Relaxed point defects in HfTaN3 (Pnma)

Each is one defect in a periodic cell, named by the atoms that it adds and removes. Nearby atoms may have rearranged, and its site needn't be the most stable one. Unless it was free, the lattice is the bulk crystal's, which may come from another functional.

Lu in place of one Hf atom (Hf23LuN72Ta24, charge +1), loosely relaxed in r2SCAN:
120
Lattice="5.7125 -9.2228 0 5.7125 9.2228 0 0 0 12.0294" pbc="T T T"
Ta 4.289 -6.909 0.617
Ta 4.263 -3.845 0.595
Ta 4.277 -0.78 0.579
Ta 9.985 -0.77 0.607
Ta 4.285 2.3 0.59
Ta 4.276 5.388 0.571
N 0.749 -0.813 0.732
N 6.467 -0.756 0.743
N 6.469 2.304 0.737
N 6.465 5.365 0.736
N 6.5 -6.858 0.786
N 6.461 -3.843 0.773
N 3.042 -2.329 1.223
N 8.734 -2.297 1.213
N 3.087 0.753 1.234
N 8.756 0.781 1.238
N 8.74 3.838 1.22
N 3.062 3.853 1.258
Hf 6.619 -5.337 2.447
Hf 6.63 -2.299 2.434
Hf 6.651 0.773 2.412
Hf 6.651 3.838 2.409
Hf 6.633 6.918 2.433
Lu 0.931 0.761 2.481
N 4.901 -6.878 2.619
N 4.92 -3.866 2.602
N 4.935 -0.83 2.578
N 10.599 -0.788 2.597
N 4.932 2.302 2.589
N 4.933 5.438 2.569
N 7.762 -3.836 3.417
N 7.76 -0.762 3.416
N 7.749 2.305 3.42
N 7.762 5.363 3.417
N 2.087 -0.85 3.461
Hf 3.817 0.688 3.504
Hf 3.815 3.919 3.484
Hf 3.752 -5.386 3.57
Hf 3.775 -2.34 3.581
Hf 9.475 -2.28 3.563
Hf 9.481 0.776 3.555
N 2.275 2.317 3.649
N 5.851 -8.476 4.845
N 5.87 -5.368 4.791
N 5.891 -2.313 4.8
N 5.834 0.755 4.775
N 5.832 3.854 4.772
N 5.878 6.913 4.813
N 3.213 2.322 4.883
N 3.599 5.411 5.242
N 3.591 -3.854 5.267
N 3.625 -0.796 5.267
N 9.301 -0.756 5.257
N 9.288 2.31 5.264
Ta 7.135 -3.842 5.425
Ta 1.43 -0.783 5.428
Ta 7.104 -0.768 5.4
Ta 7.074 2.306 5.414
Ta 7.092 5.38 5.399
Ta 6.915 -6.923 5.564
Ta 4.275 -5.374 6.608
Ta 4.294 -2.343 6.621
Ta 10.007 -2.267 6.612
Ta 4.328 0.67 6.621
Ta 9.994 0.76 6.602
Ta 4.312 3.935 6.605
N 7.85 -5.364 6.796
N 2.104 -2.328 6.781
N 7.817 -2.287 6.774
N 2.148 0.753 6.796
N 7.795 0.774 6.773
N 7.789 3.836 6.776
N 5.412 2.309 7.052
N 5.559 -6.913 7.235
N 5.533 -3.851 7.252
N 5.509 -0.77 7.281
N 5.496 5.376 7.265
N 5.526 8.458 7.265
Hf 7.666 -3.842 8.48
Hf 1.953 -0.769 8.488
Hf 7.662 -0.767 8.468
Hf 2.003 2.302 8.496
Hf 7.707 2.305 8.473
Hf 7.663 5.375 8.468
N 3.675 -5.392 8.603
N 3.663 -2.312 8.618
N 9.373 -2.302 8.615
N 3.683 0.765 8.633
N 9.389 0.781 8.608
N 3.679 3.843 8.627
N 6.54 -5.386 9.436
N 6.53 -2.299 9.43
N 0.826 0.773 9.449
N 6.526 0.794 9.401
N 6.523 3.819 9.403
N 6.525 6.907 9.427
Hf 4.831 -6.917 9.592
Hf 4.809 -3.847 9.581
Hf 4.805 -0.773 9.588
Hf 10.516 -0.769 9.58
Hf 4.81 2.304 9.599
Hf 4.802 5.379 9.58
N 2.696 -3.858 10.774
N 8.406 -3.836 10.807
N 2.695 -0.775 10.804
N 8.403 -0.757 10.778
N 2.702 2.305 10.816
N 8.411 2.304 10.773
N 4.983 -5.387 11.267
N 4.989 -2.325 11.268
N 4.993 0.763 11.257
N 10.707 0.787 11.295
N 4.984 3.844 11.261
N 4.972 6.921 11.259
Ta 7.174 -5.381 11.434
Ta 1.45 -2.315 11.429
Ta 7.178 -2.301 11.439
Ta 7.183 0.771 11.406
Ta 7.185 3.841 11.408
Ta 1.461 0.76 11.469

Lu in place of one Hf atom (Hf47LuN144Ta48, charge -1), relaxed in r2SCAN:
240
Lattice="-11.425 -9.2228 0 11.425 -9.2228 0 0 -9.2228 12.0294" pbc="T T T"
Ta -1.453 -16.132 0.604
Ta -7.167 -13.066 0.601
Ta -1.456 -13.06 0.594
Ta 4.258 -13.066 0.601
Ta -7.166 -9.991 0.602
Ta -1.455 -9.99 0.597
Ta 4.259 -9.991 0.601
Ta 9.971 -10 0.604
Ta -7.166 -6.917 0.602
Ta -1.455 -6.919 0.597
Ta 4.259 -6.918 0.601
Ta -1.456 -3.849 0.594
N 0.737 -16.092 0.725
N -10.688 -10.039 0.725
N -4.976 -13.062 0.771
N 0.741 -13.057 0.765
N 6.449 -13.07 0.771
N -4.976 -9.99 0.771
N 0.739 -9.99 0.769
N 6.452 -9.991 0.773
N -4.976 -6.919 0.771
N 0.739 -6.919 0.769
N 6.452 -6.918 0.773
N 0.741 -3.852 0.765
N -2.693 -14.59 1.216
N 3.041 -14.598 1.225
N -8.384 -11.534 1.225
N -2.683 -11.524 1.227
N 3.033 -11.526 1.229
N 8.732 -11.542 1.216
N -8.359 -8.454 1.22
N -2.682 -8.454 1.229
N 3.032 -8.454 1.231
N 8.748 -8.454 1.234
N -2.683 -5.385 1.227
N 3.033 -5.384 1.229
Lu 0.911 -17.677 2.461
Hf -4.814 -14.602 2.454
Hf 0.902 -14.597 2.452
Hf 6.613 -14.605 2.454
Hf -10.523 -11.535 2.452
Hf -4.813 -11.527 2.453
Hf 0.899 -11.526 2.452
Hf 6.611 -11.53 2.454
Hf -4.81 -8.454 2.454
Hf 0.9 -8.454 2.454
Hf 6.614 -8.454 2.457
Hf 0.9 -5.383 2.452
N -0.843 -19.256 2.593
N -0.843 -16.098 2.593
N 4.905 -16.138 2.613
N -6.524 -13.072 2.605
N -0.815 -13.058 2.601
N 4.901 -13.06 2.605
N -6.52 -9.993 2.613
N -0.814 -9.989 2.603
N 4.898 -9.991 2.605
N -0.814 -6.92 2.603
N 4.899 -6.918 2.605
N -0.815 -3.851 2.601
N -3.674 -16.138 3.418
N -9.383 -13.079 3.42
N -3.673 -13.063 3.42
N 2.042 -13.053 3.42
N 7.752 -13.069 3.42
N -3.669 -9.992 3.421
N 2.04 -9.989 3.42
N 7.751 -9.994 3.418
N -3.669 -6.917 3.421
N 2.04 -6.92 3.42
N 2.074 -19.288 3.462
N 2.074 -16.067 3.462
Hf -1.947 -17.677 3.555
Hf 3.773 -17.677 3.589
Hf -7.669 -14.605 3.572
Hf -1.962 -14.594 3.569
Hf 3.763 -14.599 3.586
Hf -7.662 -11.532 3.586
Hf -1.954 -11.525 3.572
Hf 3.756 -11.527 3.572
Hf 9.463 -11.537 3.569
Hf -1.953 -8.454 3.574
Hf 3.757 -8.454 3.572
Hf -1.954 -5.384 3.572
N 0.166 -20.762 4.806
N 0.168 -17.677 4.846
N -5.539 -14.602 4.791
N 0.165 -14.592 4.806
N 5.888 -14.604 4.795
N -5.537 -11.528 4.795
N 0.17 -11.525 4.792
N 5.885 -11.529 4.791
N -5.531 -8.454 4.794
N 0.172 -8.454 4.792
N 5.886 -8.454 4.788
N 0.17 -5.384 4.792
N -2.117 -19.216 5.251
N 3.617 -19.205 5.284
N -7.832 -16.14 5.257
N -2.117 -16.138 5.251
N 3.617 -16.149 5.284
N -7.831 -13.063 5.261
N -2.121 -13.059 5.259
N 3.594 -13.068 5.261
N 9.304 -13.073 5.259
N -2.118 -9.989 5.259
N 3.593 -9.992 5.257
N -2.118 -6.919 5.259
Ta 1.41 -19.216 5.424
Ta -4.306 -16.14 5.422
Ta 1.411 -16.138 5.425
Ta 7.121 -16.14 5.429
Ta -10.025 -13.066 5.423
Ta -4.309 -13.066 5.426
Ta 1.4 -13.065 5.423
Ta 7.116 -13.066 5.426
Ta -4.304 -9.992 5.429
Ta 1.403 -9.992 5.427
Ta 7.119 -9.991 5.422
Ta 1.404 -6.917 5.426
Ta -1.399 -20.75 6.608
Ta -7.113 -17.677 6.613
Ta -1.392 -17.677 6.606
Ta 4.317 -17.677 6.627
Ta -7.114 -14.601 6.613
Ta -1.399 -14.604 6.608
Ta 4.315 -14.608 6.618
Ta 10.023 -14.603 6.614
Ta -7.11 -11.523 6.617
Ta -1.402 -11.529 6.614
Ta 4.311 -11.531 6.613
Ta -1.4 -8.455 6.617
N 2.124 -20.752 6.782
N -3.587 -17.677 6.775
N 2.129 -17.677 6.789
N -9.304 -14.604 6.781
N -3.589 -14.604 6.777
N 2.124 -14.602 6.782
N 7.836 -14.602 6.782
N -3.589 -11.529 6.782
N 2.121 -11.528 6.781
N 7.836 -11.527 6.777
N -3.586 -8.454 6.784
N 2.12 -8.454 6.782
N -5.883 -19.214 7.244
N -5.883 -16.14 7.244
N -5.879 -13.066 7.248
N 5.546 -13.065 7.248
N -0.17 -9.99 7.25
N -0.17 -6.919 7.25
N -0.172 -22.292 7.25
N -0.177 -19.22 7.262
N 5.557 -19.216 7.262
N -0.177 -16.135 7.262
N 5.557 -16.139 7.262
N -0.172 -13.062 7.25
Hf 1.958 -22.288 8.465
Hf -3.756 -19.213 8.462
Hf 1.958 -19.214 8.467
Hf -9.468 -16.142 8.47
Hf -3.756 -16.141 8.462
Hf 1.958 -16.141 8.467
Hf 7.667 -16.139 8.469
Hf -3.757 -13.068 8.466
Hf 1.958 -13.066 8.465
Hf 7.668 -13.063 8.466
Hf -3.758 -9.993 8.469
Hf 1.957 -9.99 8.471
N -2.042 -20.753 8.616
N 3.676 -20.749 8.619
N -7.751 -17.677 8.615
N -2.04 -17.677 8.617
N 3.678 -17.677 8.627
N -7.751 -14.601 8.615
N -2.042 -14.601 8.616
N 3.676 -14.606 8.619
N 9.386 -14.604 8.618
N -2.039 -11.527 8.618
N 3.674 -11.531 8.615
N -2.038 -8.454 8.623
N 0.815 -23.826 9.431
N 0.817 -20.753 9.434
N -4.898 -20.748 9.429
N -4.894 -17.677 9.426
N 0.817 -17.677 9.436
N 6.53 -17.677 9.441
N -4.897 -14.607 9.429
N 0.817 -14.602 9.434
N 6.53 -14.599 9.436
N -4.896 -11.533 9.436
N 0.815 -11.528 9.431
N 0.813 -8.454 9.442
Hf -0.899 -22.287 9.58
Hf -6.612 -19.214 9.585
Hf -0.9 -19.215 9.578
Hf 4.817 -19.215 9.587
Hf -6.612 -16.141 9.585
Hf -0.9 -16.14 9.578
Hf 4.817 -16.139 9.587
Hf 10.525 -16.139 9.587
Hf -6.611 -13.066 9.585
Hf -0.899 -13.067 9.58
Hf 4.814 -13.066 9.585
Hf -0.901 -9.993 9.587
N -3.035 -22.283 10.803
N 2.691 -22.279 10.803
N -8.736 -19.215 10.802
N -3.032 -19.213 10.806
N 2.684 -19.212 10.809
N 8.393 -19.215 10.808
N -8.736 -16.139 10.802
N -3.032 -16.141 10.806
N 2.685 -16.142 10.809
N 8.393 -16.139 10.808
N -3.035 -13.072 10.803
N 2.691 -13.075 10.803
N -0.749 -23.808 11.258
N -6.445 -20.755 11.264
N -0.739 -20.747 11.264
N 4.98 -20.748 11.27
N -6.44 -17.677 11.259
N -0.739 -17.678 11.266
N 4.978 -17.677 11.272
N 10.685 -17.678 11.279
N -6.445 -14.599 11.264
N -0.739 -14.608 11.264
N 4.98 -14.607 11.27
N -0.75 -11.547 11.258
Ta 1.451 -23.825 11.43
Ta -4.258 -20.751 11.435
Ta 1.459 -20.753 11.435
Ta 7.171 -20.754 11.441
Ta -4.258 -17.677 11.434
Ta 1.456 -17.677 11.438
Ta 7.171 -17.677 11.441
Ta -4.258 -14.604 11.435
Ta 1.459 -14.602 11.435
Ta 7.171 -14.601 11.442
Ta 1.45 -11.529 11.43
Ta -9.976 -17.677 11.454
